Relaxed structures from a DFT study of a Si dangling bond (backed by three Si, a centre of the Pb family) near the interface of SiO2 on Si(110)

They can include metastable forms and reference structures, such as a clean host or a free molecule. Learned potentials proposed many of the starting structures, and made any amorphous part.

A reaction's end (H7O74Si152, net moment 1 μB), relaxed in r2SCAN:
233
Lattice="10.8886 0 0 0 11.5491 0 -0.1241 0.8352 31.0585" pbc="T T T"
Si 1.534 4.058 0.527
Si 7.974 6.121 0.64
Si 1.493 7.849 0.61
Si 1.418 0.35 0.674
Si 7.971 2.191 0.656
Si 2.894 5.973 0.679
Si 6.687 0.245 0.822
Si 2.908 2.162 0.774
Si 6.701 4.153 0.844
Si 8.082 9.936 0.798
Si 2.702 9.965 0.761
Si 6.675 8.057 0.851
Si 0.046 4.131 2.435
Si 10.856 0.316 2.54
Si 9.507 2.237 2.472
Si 9.531 6.062 2.453
Si 0.017 7.976 2.549
Si 9.539 9.902 2.622
Si 5.346 0.239 2.724
Si 4.078 6.026 2.702
Si 3.989 9.869 2.725
Si 4.061 2.204 2.787
Si 5.42 4.115 2.778
Si 5.383 7.986 2.774
Si 1.294 0.286 4.518
Si 8.175 2.204 4.467
Si 1.295 4.133 4.475
Si 8.194 6.042 4.46
Si 1.302 7.963 4.533
Si 6.813 0.271 4.55
Si 2.642 2.209 4.615
Si 6.834 4.126 4.609
Si 2.661 6.045 4.56
Si 6.829 7.966 4.599
Si 2.63 9.899 4.602
Si 8.176 9.897 4.553
Si 9.498 2.196 6.426
Si 10.851 4.125 6.424
Si 9.498 6.05 6.43
Si 5.426 0.278 6.464
Si 10.854 0.276 6.463
Si 4.056 2.203 6.494
Si 5.427 4.125 6.495
Si 4.057 6.045 6.465
Si 5.425 7.97 6.492
Si 10.855 7.968 6.47
Si 4.057 9.9 6.48
Si 9.505 9.897 6.487
Si 1.343 0.272 8.384
Si 6.772 0.273 8.394
Si 2.7 2.199 8.409
Si 8.134 2.199 8.357
Si 1.336 4.123 8.354
Si 6.775 4.123 8.413
Si 2.701 6.046 8.388
Si 8.131 6.051 8.361
Si 1.343 7.971 8.389
Si 6.77 7.973 8.421
Si 2.706 9.896 8.411
Si 8.132 9.896 8.399
Si 4.053 2.197 10.331
Si 9.501 2.195 10.278
Si -0.031 4.125 10.277
Si 5.415 4.123 10.333
Si 4.057 6.048 10.315
Si 9.499 6.052 10.28
Si -0.019 7.972 10.317
Si 4.055 9.895 10.346
Si 9.506 9.893 10.311
Si -0.025 11.819 10.306
Si 5.414 11.82 10.32
Si 5.418 7.974 10.351
Si 2.677 2.195 12.238
Si 8.139 2.192 12.202
Si 1.327 4.129 12.206
Si 6.785 4.123 12.244
Si 2.694 6.051 12.23
Si 8.143 6.052 12.209
Si 8.155 9.893 12.237
Si 1.326 11.813 12.242
Si 6.785 11.808 12.232
Si 1.331 7.974 12.26
Si 6.783 7.981 12.278
Si 2.695 9.897 12.276
Si 4.066 2.179 14.132
Si 9.516 2.188 14.105
Si -0.03 4.12 14.128
Si 4.08 6.065 14.135
Si 9.496 6.057 14.129
Si 5.415 11.817 14.148
Si 5.407 4.109 14.158
Si -0.024 7.973 14.197
Si 5.413 7.992 14.212
Si 4.033 9.9 14.228
Si 9.495 9.888 14.175
Si -0.025 11.812 14.173
Si 8.202 2.195 16.034
Si 1.455 4.101 15.957
Si 8.066 6.049 15.994
Si 2.712 6.061 16.03
Si 2.767 2.159 16.075
Si 6.778 4.091 16.066
Si 8.077 9.902 16.059
Si 1.32 11.843 16.116
Si 6.778 11.849 16.061
Si 1.298 7.963 16.164
Si 6.701 7.986 16.195
Si 2.668 9.893 16.184
Si 9.493 5.936 17.814
Si 9.625 2.321 17.935
Si 0.16 4.186 17.85
Si 4.115 2.176 18.022
Si 5.448 4.107 18.023
Si 4.023 5.982 17.969
Si 10.681 7.954 18.016
Si 9.417 9.953 17.963
Si 5.454 11.792 18.008
Si -0.052 11.815 18.053
Si 5.282 7.934 18.163
Si 3.988 9.97 18.173
O 8.583 2.758 19.143
O 8.587 5.512 19.136
H 3.209 2.182 19.21
O 0.984 4.332 19.287
O 3.073 5.953 19.312
O 6.432 11.704 19.332
O 6.364 4.133 19.404
O 8.53 10.075 19.355
O 0.853 11.601 19.415
O 6.094 7.656 19.592
O 3.127 10.285 19.558
Si 7.95 4.138 19.72
Si 1.889 5.322 20.203
Si 0.277 7.913 20.305
Si 7.431 10.837 20.257
Si 1.763 10.655 20.37
O 1.022 6.548 20.801
O 1.06 9.256 20.769
H 9.839 7.94 20.948
Si 6.106 8.174 21.119
O 6.655 9.696 21.103
O 8.285 4.123 21.275
O 8.096 11.878 21.299
O 2.499 4.476 21.423
O 4.619 8.211 21.777
O 1.954 11.457 21.75
O 6.976 7.197 22.098
O 4.956 3.974 22.338
O 3.112 2.086 22.402
Si 3.36 3.681 22.504
Si 8.727 4.596 22.735
Si 7.707 0.828 22.788
O 6.618 2.014 22.779
O 9.188 6.158 22.804
Si 2.088 0.967 22.963
O 9.966 3.714 23.25
Si 8.1 7.267 23.283
O 0.715 1.688 23.433
Si 6.08 3.41 23.375
Si 4.436 8.329 23.384
O 8.408 8.863 23.451
O 9.039 1.265 23.563
O 7.364 4.374 23.607
O 7.012 11.165 23.566
O 3.188 9.263 23.757
Si 10.214 2.284 23.971
O 2.93 4.094 24.019
O 4.121 6.852 23.991
O 5.807 8.926 24.025
Si 7.216 9.712 24.194
O 2.672 11.751 24.271
O 0.774 10.045 24.64
H 0.354 9.182 24.667
O 5.317 3.259 24.809
O 7.841 6.842 24.848
Si 2.373 10.235 24.767
Si 3.87 3.801 25.314
Si 3.629 6.692 25.53
O 10.123 2.523 25.579
O 2.034 6.995 25.656
O 7.568 9.926 25.757
O 10.32 7.15 25.907
O 9.094 4.883 26.146
O 3.998 5.221 26.091
Si 8.835 6.479 26.079
O 3.174 2.689 26.236
H 6.629 0.709 26.256
O 2.866 9.97 26.296
O 4.427 7.826 26.35
Si 0.828 7.018 26.729
Si 9.478 3.43 26.753
Si 6.752 10.899 26.782
O 5.301 10.266 27.022
Si 4.084 9.236 27.068
O 8.141 2.805 27.434
O 8.173 7.076 27.425
O 1.443 1.24 27.63
O 0.922 5.703 27.635
Si 2.692 2.257 27.706
O 0.994 8.253 27.744
O 10.512 3.546 27.998
O 7.486 10.918 28.22
O 9.895 12.023 28.344
O 3.899 1.53 28.492
O 2.212 3.584 28.514
O 9.656 9.421 28.484
Si 0.832 4.425 28.598
O 3.856 8.805 28.619
Si 7.497 3.394 28.804
O 7.549 4.993 28.756
Si 7.491 6.587 28.798
Si 0.565 12.089 28.786
O 5.935 3.025 28.884
O 5.96 7.123 28.888
Si 0.311 9.142 28.89
Si 8.936 10.821 28.873
O 1.083 10.565 28.984
Si 4.768 7.926 29.634
Si 4.875 2.079 29.651
O 8.331 2.902 30.119
O 0.584 4.854 30.14
O 8.342 7.065 30.104
O 0.657 1.319 30.207
H 4.293 10.646 30.332
O 5.773 0.972 30.422
O 3.82 6.892 30.446
O 0.364 8.477 30.366
O 8.857 10.889 30.482
O 3.534 11.206 30.545
O 5.461 9.004 30.642
O 4 2.918 30.719
H 5.613 5.009 30.775
H 2.643 9.153 30.828

A reaction's end (H7O74Si152, net moment 1 μB), relaxed in r2SCAN:
233
Lattice="10.8886 0 0 0 11.5491 0 -0.1241 0.8352 31.0585" pbc="T T T"
Si 1.484 0.403 0.624
Si 7.967 2.207 0.641
Si 1.492 4.134 0.552
Si 8.004 6.13 0.645
Si 2.873 6.052 0.67
Si 1.429 7.903 0.654
Si 2.915 2.277 0.788
Si 6.715 4.184 0.85
Si 2.643 9.921 0.751
Si 8.069 9.972 0.801
Si 6.665 0.284 0.876
Si 6.711 8.063 0.866
Si 9.522 2.25 2.45
Si 0.019 0.339 2.511
Si 0.039 4.161 2.459
Si 9.539 6.088 2.462
Si 0.019 8.003 2.559
Si 9.547 9.944 2.613
Si 4.078 6.074 2.69
Si 4.026 9.918 2.671
Si 5.363 0.296 2.776
Si 4.066 2.251 2.803
Si 5.425 4.159 2.775
Si 5.403 8.018 2.772
Si 1.315 0.315 4.509
Si 8.186 2.226 4.453
Si 1.304 4.16 4.488
Si 8.192 6.074 4.459
Si 1.318 7.997 4.532
Si 6.83 0.298 4.592
Si 2.648 2.24 4.628
Si 6.846 4.155 4.605
Si 2.666 6.073 4.556
Si 6.836 8.002 4.607
Si 2.649 9.928 4.558
Si 8.189 9.925 4.551
Si 9.502 2.215 6.418
Si 10.854 4.143 6.427
Si 9.5 6.071 6.428
Si -0.027 0.29 6.451
Si 5.43 0.289 6.487
Si 4.062 2.22 6.503
Si 5.437 4.137 6.49
Si 4.062 6.06 6.463
Si -0.026 7.985 6.47
Si 5.428 7.983 6.495
Si 4.061 9.917 6.463
Si 9.511 9.916 6.489
Si 8.132 2.201 8.349
Si 1.345 0.277 8.378
Si 6.778 0.279 8.409
Si 2.694 2.201 8.409
Si 1.338 4.13 8.357
Si 6.782 4.131 8.409
Si 2.7 6.048 8.382
Si 8.13 6.058 8.353
Si 1.347 7.975 8.391
Si 6.773 7.98 8.423
Si 2.701 9.898 8.395
Si 8.131 9.9 8.398
Si 4.049 2.194 10.33
Si 9.498 2.191 10.272
Si -0.035 4.121 10.276
Si 5.412 4.117 10.325
Si 4.054 6.045 10.312
Si 9.495 6.05 10.276
Si -0.022 7.967 10.312
Si 5.413 7.97 10.345
Si 4.05 9.891 10.333
Si 9.502 9.888 10.309
Si -0.03 11.813 10.298
Si 5.409 11.816 10.323
Si 2.67 2.184 12.233
Si 8.132 2.18 12.193
Si 1.322 4.119 12.206
Si 6.779 4.112 12.238
Si 2.688 6.038 12.228
Si 8.134 6.039 12.201
Si 8.146 9.88 12.231
Si 1.322 11.803 12.234
Si 6.781 11.798 12.232
Si 1.328 7.964 12.254
Si 6.775 7.97 12.274
Si 2.689 9.886 12.263
Si 4.058 2.162 14.129
Si 9.509 2.172 14.098
Si -0.038 4.105 14.128
Si 4.071 6.047 14.138
Si 9.489 6.04 14.12
Si 5.41 11.802 14.147
Si 5.401 4.093 14.153
Si -0.031 7.956 14.19
Si 5.405 7.973 14.21
Si 4.027 9.885 14.219
Si 9.488 9.871 14.169
Si -0.034 11.795 14.164
Si 8.2 2.177 16.031
Si 1.444 4.083 15.965
Si 2.703 6.041 16.038
Si 8.066 6.03 15.99
Si 2.756 2.141 16.07
Si 6.775 4.072 16.06
Si 8.068 9.882 16.056
Si 1.309 11.825 16.11
Si 6.773 11.831 16.061
Si 1.291 7.945 16.157
Si 6.694 7.965 16.194
Si 2.658 9.876 16.174
Si 9.493 5.916 17.813
Si 9.621 2.306 17.935
Si 0.165 4.167 17.87
Si 4.106 2.158 18.015
Si 5.445 4.085 18.015
Si 4.016 5.955 17.979
Si 10.674 7.939 18.009
Si 9.406 9.937 17.96
Si -0.061 11.798 18.049
Si 5.444 11.774 18.002
Si 5.267 7.914 18.156
Si 3.977 9.952 18.16
O 8.578 2.739 19.148
O 8.575 5.498 19.132
H 3.206 2.167 19.209
O 0.986 4.308 19.317
O 3.099 5.898 19.35
O 6.412 11.686 19.34
O 6.354 4.11 19.406
O 8.516 10.054 19.356
O 0.843 11.588 19.418
O 6.072 7.649 19.599
O 3.117 10.26 19.554
Si 7.941 4.121 19.71
Si 1.891 5.301 20.23
Si 0.272 7.899 20.293
Si 7.42 10.822 20.252
Si 1.755 10.636 20.361
O 1.027 6.543 20.802
O 1.046 9.245 20.777
H 9.836 7.92 20.944
Si 6.091 8.169 21.118
O 6.647 9.688 21.119
O 8.282 4.116 21.27
O 8.09 11.861 21.298
O 2.47 4.489 21.499
O 4.611 8.204 21.8
O 1.955 11.433 21.75
O 6.957 7.191 22.105
O 3.108 2.074 22.395
O 4.941 3.979 22.381
Si 3.349 3.667 22.545
Si 8.735 4.594 22.719
Si 7.702 0.826 22.778
O 6.61 2.01 22.77
O 9.185 6.158 22.803
Si 2.084 0.953 22.948
O 9.98 3.718 23.238
Si 8.09 7.262 23.274
O 0.712 1.673 23.428
Si 6.094 3.408 23.38
Si 4.436 8.322 23.402
O 8.399 8.858 23.451
O 9.03 1.276 23.557
O 7.38 4.367 23.605
O 7.012 11.169 23.576
O 3.174 9.237 23.786
Si 10.215 2.285 23.956
O 4.142 6.849 24.034
O 2.944 4.008 24.094
O 5.793 8.937 24.058
Si 7.214 9.713 24.194
O 2.671 11.748 24.269
H 0.361 9.176 24.548
O 0.767 10.036 24.671
O 5.373 3.252 24.837
O 7.819 6.841 24.84
Si 2.366 10.237 24.767
Si 3.93 3.767 25.365
O 10.132 2.529 25.568
Si 3.623 6.666 25.558
O 2.024 6.946 25.659
O 7.577 9.928 25.76
O 10.304 7.158 25.875
O 9.09 4.888 26.126
O 4.018 5.204 26.122
Si 8.824 6.481 26.059
H 6.623 0.715 26.242
O 2.87 9.994 26.305
O 3.347 2.648 26.368
O 4.379 7.8 26.43
Si 9.471 3.436 26.732
Si 0.801 7.035 26.71
Si 6.758 10.908 26.77
O 5.304 10.267 27.009
Si 4.083 9.25 27.059
O 8.128 2.804 27.397
O 8.178 7.069 27.417
O 1.408 1.296 27.588
O 0.85 5.762 27.677
O 0.987 8.308 27.678
Si 2.659 2.292 27.766
O 10.485 3.565 27.996
O 7.462 10.937 28.224
O 9.854 12.061 28.326
O 2.175 3.647 28.502
O 9.647 9.457 28.483
Si 0.779 4.467 28.617
O 7.476 4.98 28.71
O 3.873 8.903 28.666
Si 0.521 12.14 28.741
O 3.725 1.507 28.751
O 5.908 2.953 28.804
Si 7.47 3.382 28.762
Si 7.476 6.576 28.778
O 5.939 7.123 28.83
Si 0.314 9.187 28.837
O 1.08 10.621 28.891
Si 8.913 10.85 28.878
Si 4.799 7.916 29.642
Si 4.841 2.209 29.738
H 3.567 10.062 29.657
H 3.458 11.662 29.731
O 8.285 2.898 30.083
O 8.324 7.045 30.082
O 0.683 1.35 30.162
O 0.536 4.869 30.162
O 0.452 8.528 30.302
O 3.464 10.844 30.287
O 3.758 6.94 30.392
O 8.849 10.937 30.48
O 5.563 1.039 30.572
O 4.012 3.184 30.711
O 5.499 8.95 30.657
H 5.653 5.081 30.758

A reaction's end (H7O74Si152, net moment 1 μB), relaxed in r2SCAN:
233
Lattice="10.8886 0 0 0 11.5491 0 -0.1241 0.8352 31.0585" pbc="T T T"
Si 1.499 4.077 0.542
Si 7.929 2.176 0.639
Si 7.929 6.088 0.629
Si 1.446 0.349 0.667
Si 2.859 6.008 0.701
Si 1.392 7.836 0.714
Si 6.644 0.228 0.844
Si 2.902 2.194 0.789
Si 6.647 4.134 0.841
Si 6.657 8.053 0.845
Si 8.061 9.929 0.806
Si 2.562 9.86 0.901
Si 0.005 4.117 2.441
Si 10.852 0.298 2.525
Si 9.474 2.212 2.458
Si 9.466 6.033 2.46
Si 10.843 7.937 2.582
Si 9.511 9.893 2.63
Si 4.052 6.024 2.714
Si 4.007 9.882 2.74
Si 5.35 0.258 2.766
Si 4.04 2.204 2.807
Si 5.395 4.111 2.79
Si 5.372 7.973 2.773
Si 1.28 0.284 4.513
Si 8.163 2.198 4.472
Si 1.271 4.126 4.478
Si 8.159 6.034 4.476
Si 1.282 7.955 4.537
Si 6.811 0.27 4.588
Si 2.618 2.206 4.63
Si 6.816 4.118 4.617
Si 2.635 6.037 4.573
Si 6.811 7.967 4.604
Si 2.609 9.892 4.599
Si 8.16 9.892 4.565
Si 9.491 2.201 6.427
Si 10.842 4.128 6.432
Si 9.485 6.052 6.433
Si 5.415 0.282 6.487
Si 10.846 0.276 6.464
Si 4.045 2.21 6.501
Si 5.418 4.128 6.504
Si 4.045 6.05 6.469
Si 5.411 7.973 6.498
Si 10.846 7.966 6.482
Si 4.046 9.908 6.483
Si 9.498 9.9 6.495
Si 1.34 0.281 8.38
Si 6.771 0.284 8.404
Si 2.69 2.207 8.414
Si 8.127 2.205 8.359
Si 1.335 4.136 8.354
Si 6.776 4.134 8.413
Si 2.695 6.055 8.393
Si 8.123 6.06 8.363
Si 1.342 7.982 8.395
Si 6.768 7.985 8.42
Si 2.697 9.905 8.415
Si 8.125 9.906 8.406
Si -0.024 0.282 10.304
Si 5.415 0.284 10.327
Si 4.054 2.211 10.329
Si 9.504 2.209 10.273
Si -0.03 4.139 10.278
Si 5.416 4.134 10.332
Si 4.061 6.062 10.315
Si 9.502 6.068 10.278
Si -0.017 7.986 10.32
Si 5.42 7.987 10.35
Si 4.057 9.907 10.34
Si 9.508 9.907 10.308
Si 2.681 2.212 12.237
Si 8.143 2.207 12.198
Si 1.333 4.146 12.203
Si 6.791 4.139 12.239
Si 2.699 6.065 12.229
Si 8.147 6.066 12.205
Si 8.159 9.908 12.233
Si 1.334 11.831 12.236
Si 6.792 11.825 12.232
Si 1.339 7.99 12.254
Si 6.789 7.997 12.271
Si 2.699 9.912 12.27
Si 4.075 2.196 14.128
Si 9.525 2.205 14.098
Si -0.022 4.137 14.125
Si 4.088 6.082 14.131
Si 9.505 6.073 14.121
Si 5.424 11.835 14.149
Si 5.416 4.127 14.153
Si -0.016 7.989 14.192
Si 5.42 8.008 14.205
Si 4.043 9.919 14.221
Si 9.505 9.905 14.168
Si -0.017 11.829 14.166
Si 8.214 2.211 16.029
Si 1.464 4.117 15.955
Si 2.722 6.076 16.028
Si 8.079 6.064 15.989
Si 2.776 2.175 16.071
Si 6.79 4.107 16.059
Si 8.085 9.918 16.051
Si 1.33 11.859 16.109
Si 6.788 11.866 16.062
Si 1.31 7.979 16.156
Si 6.713 8.001 16.186
Si 2.678 9.909 16.177
Si 9.506 5.947 17.809
Si 9.637 2.335 17.928
Si 0.176 4.198 17.852
Si 4.125 2.191 18.017
Si 5.461 4.12 18.014
Si 4.034 5.993 17.966
Si 10.691 7.968 18.004
Si 9.425 9.965 17.951
Si -0.045 11.828 18.043
Si 5.462 11.804 18.007
Si 5.293 7.945 18.148
Si 3.996 9.98 18.162
O 8.594 2.767 19.141
O 8.601 5.525 19.136
H 3.221 2.201 19.208
O 1 4.341 19.294
O 3.099 5.954 19.324
O 8.536 10.078 19.347
O 6.432 11.709 19.342
O 6.374 4.146 19.401
O 0.859 11.613 19.41
O 6.111 7.666 19.579
O 3.131 10.284 19.553
Si 7.961 4.149 19.709
Si 1.904 5.334 20.205
Si 7.44 10.838 20.249
Si 0.283 7.922 20.289
Si 1.766 10.659 20.355
O 1.036 6.564 20.797
O 1.056 9.268 20.77
H 9.846 7.94 20.939
Si 6.121 8.176 21.103
O 6.672 9.697 21.109
O 8.295 4.131 21.269
O 8.113 11.87 21.299
O 2.503 4.505 21.449
O 1.959 11.455 21.744
O 4.634 8.209 21.767
O 6.982 7.196 22.092
O 4.965 3.981 22.349
O 3.117 2.092 22.375
Si 3.369 3.685 22.506
Si 8.744 4.598 22.724
Si 7.72 0.828 22.78
O 6.631 2.013 22.765
O 9.2 6.16 22.81
Si 2.1 0.973 22.942
O 9.985 3.719 23.242
Si 8.105 7.265 23.273
O 0.731 1.688 23.438
Si 6.101 3.409 23.366
Si 4.448 8.324 23.368
O 8.415 8.861 23.445
O 9.05 1.271 23.559
O 7.385 4.371 23.604
O 7.027 11.172 23.576
O 3.189 9.248 23.742
Si 10.227 2.287 23.962
O 2.948 4.053 24.04
O 4.137 6.846 23.981
O 5.806 8.934 24.029
Si 7.224 9.711 24.185
O 2.701 11.76 24.25
H 0.392 9.192 24.483
O 0.792 10.048 24.647
Si 2.394 10.245 24.737
O 5.356 3.248 24.81
O 7.832 6.846 24.84
Si 3.91 3.777 25.322
Si 3.63 6.666 25.511
O 10.132 2.528 25.573
O 2.03 6.949 25.626
O 7.587 9.909 25.752
O 10.306 7.147 25.905
O 9.078 4.88 26.137
O 4.02 5.207 26.087
Si 8.822 6.475 26.07
O 3.268 2.661 26.283
O 2.901 9.994 26.268
H 6.651 12.238 26.288
O 4.411 7.8 26.355
Si 9.472 3.43 26.741
Si 0.826 7.019 26.7
Si 6.781 10.871 26.788
Si 4.096 9.226 27.033
O 5.331 10.231 27.035
O 8.139 2.789 27.417
O 8.155 7.051 27.426
O 1.406 1.274 27.58
Si 2.673 2.266 27.716
O 0.899 5.738 27.656
O 1.039 8.285 27.674
O 10.495 3.563 27.994
O 7.509 10.866 28.232
O 9.902 11.998 28.355
O 2.195 3.609 28.489
O 9.72 9.419 28.498
O 3.774 1.471 28.605
Si 0.812 4.445 28.599
O 3.827 8.833 28.6
O 7.405 4.957 28.704
Si 7.463 3.357 28.779
Si 7.454 6.551 28.785
Si 0.384 9.149 28.85
Si 0.571 12.105 28.755
O 5.927 2.875 28.858
O 5.938 7.146 28.886
O 1.179 10.586 28.928
Si 8.954 10.792 28.895
Si 4.74 7.932 29.616
Si 4.82 2.061 29.694
H 2.982 10.539 29.66
O 8.307 2.913 30.1
O 0.566 4.851 30.143
O 8.319 6.991 30.091
O 0.705 1.299 30.183
O 0.502 8.481 30.309
O 3.754 6.957 30.435
O 5.575 0.898 30.527
H 4.341 10.238 30.505
O 3.474 10.757 30.481
O 8.865 10.866 30.499
O 5.406 9.048 30.624
O 3.986 2.998 30.711
H 5.561 5.004 30.769

A reaction's end (H7O74Si152, net moment 1 μB), relaxed in r2SCAN:
233
Lattice="10.8886 0 0 0 11.5491 0 -0.1241 0.8352 31.0585" pbc="T T T"
H 3.129 0.149 0.273
Si 1.511 4.168 0.524
Si 1.574 0.375 0.611
Si 7.947 2.155 0.649
Si 2.871 6.087 0.693
Si 7.987 6.089 0.653
Si 1.371 7.878 0.694
Si 2.915 2.317 0.776
Si 6.701 4.142 0.85
Si 6.715 8.038 0.823
Si 2.676 9.817 0.773
Si 8.067 9.949 0.806
Si 6.621 0.23 0.864
Si 0.037 4.133 2.44
Si 0.017 0.303 2.523
Si 9.516 2.212 2.452
Si 9.514 6.037 2.478
Si 10.858 7.957 2.582
Si 9.537 9.922 2.625
Si 4.059 6.059 2.712
Si 5.367 8.015 2.73
Si 3.963 9.899 2.743
Si 5.32 0.265 2.774
Si 4.048 2.239 2.797
Si 5.408 4.142 2.777
Si 1.293 0.297 4.527
Si 8.179 2.21 4.456
Si 1.286 4.14 4.482
Si 8.172 6.052 4.469
Si 1.289 7.972 4.549
Si 6.806 0.286 4.578
Si 2.634 2.224 4.626
Si 6.824 4.134 4.606
Si 2.65 6.056 4.574
Si 6.811 7.983 4.57
Si 2.62 9.905 4.626
Si 8.167 9.911 4.554
Si 9.489 2.208 6.426
Si 10.839 4.138 6.429
Si 9.484 6.062 6.436
Si 5.419 0.288 6.487
Si 10.845 0.287 6.464
Si 4.051 2.213 6.502
Si 5.423 4.133 6.498
Si 4.052 6.054 6.472
Si 5.42 7.979 6.481
Si 10.844 7.978 6.483
Si 4.052 9.907 6.496
Si 9.496 9.908 6.489
Si 1.336 0.281 8.386
Si 6.768 0.283 8.41
Si 2.692 2.209 8.414
Si 8.128 2.208 8.36
Si 1.328 4.133 8.357
Si 6.769 4.132 8.417
Si 2.696 6.055 8.395
Si 8.124 6.06 8.367
Si 1.337 7.98 8.398
Si 6.764 7.982 8.415
Si 2.699 9.905 8.422
Si 8.126 9.906 8.403
Si -0.03 0.278 10.309
Si 5.409 0.28 10.332
Si 4.048 2.206 10.336
Si 9.498 2.203 10.28
Si -0.035 4.134 10.282
Si 5.41 4.131 10.338
Si 4.053 6.057 10.321
Si 9.495 6.061 10.285
Si -0.024 7.98 10.325
Si 5.413 7.982 10.348
Si 9.502 9.901 10.314
Si 4.051 9.903 10.354
Si 2.673 2.203 12.243
Si 8.136 2.2 12.205
Si 1.324 4.137 12.211
Si 6.782 4.131 12.248
Si 2.692 6.058 12.237
Si 8.14 6.06 12.213
Si 8.152 9.901 12.24
Si 1.323 11.82 12.244
Si 6.783 11.817 12.24
Si 1.329 7.982 12.266
Si 6.78 7.989 12.275
Si 2.692 9.905 12.282
Si 4.065 2.186 14.136
Si 9.516 2.196 14.106
Si -0.031 4.127 14.134
Si 4.078 6.072 14.141
Si 9.495 6.063 14.131
Si 5.407 4.116 14.163
Si -0.025 7.979 14.202
Si 5.412 7.998 14.21
Si 4.033 9.907 14.231
Si 9.495 9.895 14.176
Si -0.027 11.819 14.174
Si 5.414 11.825 14.155
Si 8.204 2.202 16.036
Si 1.456 4.108 15.964
Si 2.714 6.067 16.038
Si 8.067 6.054 15.996
Si 2.768 2.167 16.08
Si 6.778 4.097 16.071
Si 8.075 9.908 16.059
Si 1.323 11.85 16.115
Si 6.778 11.856 16.067
Si 1.3 7.969 16.167
Si 6.701 7.991 16.19
Si 2.67 9.9 16.187
Si 9.496 5.94 17.816
Si 9.628 2.328 17.936
Si 0.166 4.192 17.861
Si 4.116 2.182 18.027
Si 5.45 4.112 18.031
Si 4.026 5.988 17.979
Si 10.681 7.96 18.016
Si 9.419 9.96 17.958
Si -0.051 11.821 18.048
Si 5.456 11.798 18.014
Si 5.289 7.939 18.159
Si 3.991 9.974 18.173
O 8.581 2.761 19.14
O 8.586 5.517 19.135
H 3.209 2.187 19.214
O 0.992 4.336 19.297
O 3.08 5.955 19.325
O 6.434 11.71 19.338
O 6.366 4.137 19.413
O 8.538 10.086 19.352
O 0.854 11.604 19.409
O 6.122 7.667 19.576
O 3.126 10.283 19.556
Si 7.954 4.142 19.721
Si 1.893 5.329 20.215
Si 0.273 7.919 20.304
Si 7.441 10.845 20.258
Si 1.762 10.657 20.365
O 1.02 6.556 20.802
O 1.055 9.263 20.768
H 9.835 7.945 20.947
Si 6.122 8.178 21.106
O 6.671 9.7 21.104
O 8.305 4.125 21.273
O 8.109 11.885 21.299
O 2.498 4.498 21.449
O 4.627 8.214 21.744
O 1.954 11.46 21.743
O 6.984 7.197 22.087
O 4.958 3.98 22.348
O 3.113 2.091 22.374
Si 3.364 3.683 22.513
Si 8.742 4.602 22.733
Si 7.716 0.835 22.788
O 6.625 2.018 22.773
O 9.196 6.164 22.807
Si 2.095 0.974 22.949
O 9.981 3.723 23.252
Si 8.1 7.268 23.281
Si 4.433 8.33 23.349
O 0.724 1.692 23.428
Si 6.093 3.415 23.373
O 8.411 8.863 23.45
O 9.044 1.278 23.567
O 7.376 4.379 23.599
O 7.022 11.17 23.564
O 3.188 9.271 23.718
O 4.096 6.846 23.933
Si 10.226 2.29 23.971
O 2.938 4.055 24.042
O 5.806 8.929 23.989
Si 7.213 9.712 24.184
O 2.693 11.764 24.254
H 0.363 9.203 24.601
O 0.785 10.065 24.615
Si 2.387 10.245 24.739
O 5.347 3.265 24.814
O 7.827 6.842 24.843
Si 3.903 3.803 25.328
Si 3.633 6.702 25.486
O 10.146 2.527 25.58
O 2.038 6.999 25.641
O 7.559 9.92 25.751
O 10.305 7.141 25.883
O 9.075 4.869 26.124
O 4.018 5.243 26.069
Si 8.824 6.468 26.071
H 6.636 0.716 26.222
O 4.462 7.855 26.242
O 3.263 2.698 26.299
O 2.884 9.974 26.262
Si 9.477 3.428 26.746
Si 0.818 7.038 26.701
Si 6.757 10.914 26.768
Si 4.108 9.231 27.019
O 5.306 10.287 27.02
O 8.151 2.768 27.42
O 8.171 7.034 27.434
O 1.412 1.293 27.581
O 0.899 5.741 27.632
Si 2.665 2.295 27.731
O 0.976 8.291 27.692
O 10.485 3.583 28.008
O 7.496 10.963 28.204
O 9.895 12.064 28.373
O 2.182 3.635 28.508
O 3.88 8.725 28.533
O 9.662 9.456 28.5
O 3.779 1.54 28.633
Si 0.802 4.472 28.6
O 7.533 4.93 28.749
Si 7.512 3.333 28.8
Si 7.461 6.527 28.791
O 5.911 7 28.84
Si 0.578 12.118 28.758
O 5.966 2.892 28.898
Si 0.331 9.178 28.858
O 1.104 10.598 28.918
Si 8.935 10.854 28.882
Si 4.811 7.938 29.593
Si 4.809 2.14 29.718
O 8.337 2.852 30.123
O 0.56 4.908 30.141
O 8.306 7.017 30.1
O 0.749 1.336 30.179
O 0.431 8.505 30.325
H 4.314 10.959 30.432
O 3.824 7.029 30.502
O 5.705 8.948 30.492
O 3.519 10.417 30.534
O 8.835 10.928 30.489
O 5.498 0.933 30.571
O 4.016 3.147 30.708
H 5.635 5.041 30.766
